Relaxed structures from a DFT study of a free-standing (110) film of 4 cation layers cut from α-PbO2-type (Pbcn) GeO2; indexed on a 4.3 × 5.3 × 4.8 Å cell, bare

They can include metastable forms, forms that only their symmetry keeps from distorting, and reference structures, such as a clean host or a free molecule. Many lattices were held, and may come from another functional. Learned potentials proposed many of the starting structures, and made any amorphous part.

A film (16 Ge and 32 O atoms), relaxed in r2SCAN+rVV10:
48
Lattice="4.773 0 0 0 6.8467 0 0 0 26.3" pbc="T T F"
O 2.119 3.158 6.985
O 0.281 6.581 6.985
O 4.421 2.229 7.644
O 2.752 5.652 7.644
Ge 3.692 0.515 7.789
Ge 3.482 3.939 7.789
O 2.052 0.974 8.457
Ge 1.224 2.659 8.536
O 0.349 4.397 8.457
Ge 1.176 6.082 8.536
O 4.425 0.035 9.385
O 2.749 3.458 9.385
O 0.396 2.42 10.274
O 2.005 5.843 10.274
Ge 3.607 3.201 10.997
Ge 3.567 6.624 10.997
O 2.775 1.458 11.08
O 4.4 4.881 11.08
O 0.388 0.23 11.895
O 2.013 3.654 11.895
Ge 1.2 1.905 11.973
Ge 1.201 5.328 11.973
O 4.413 2.706 12.64
O 2.761 6.13 12.64
O 2.026 1.675 13.66
O 0.375 5.098 13.659
Ge 3.586 2.476 14.326
Ge 3.587 5.899 14.327
O 4.399 0.727 14.405
O 2.774 4.15 14.405
O 0.387 2.923 15.219
O 2.013 6.346 15.22
Ge 1.22 1.181 15.303
Ge 1.18 4.604 15.302
O 2.782 1.961 16.026
O 4.391 5.384 16.026
O 0.361 0.923 16.915
O 2.037 4.346 16.915
Ge 3.61 1.722 17.764
O 4.437 3.407 17.844
Ge 3.561 5.145 17.764
O 2.734 6.831 17.844
Ge 1.094 0.443 18.511
Ge 1.304 3.866 18.511
O 2.034 2.153 18.656
O 0.365 5.576 18.656
O 4.504 1.223 19.315
O 2.667 4.647 19.315
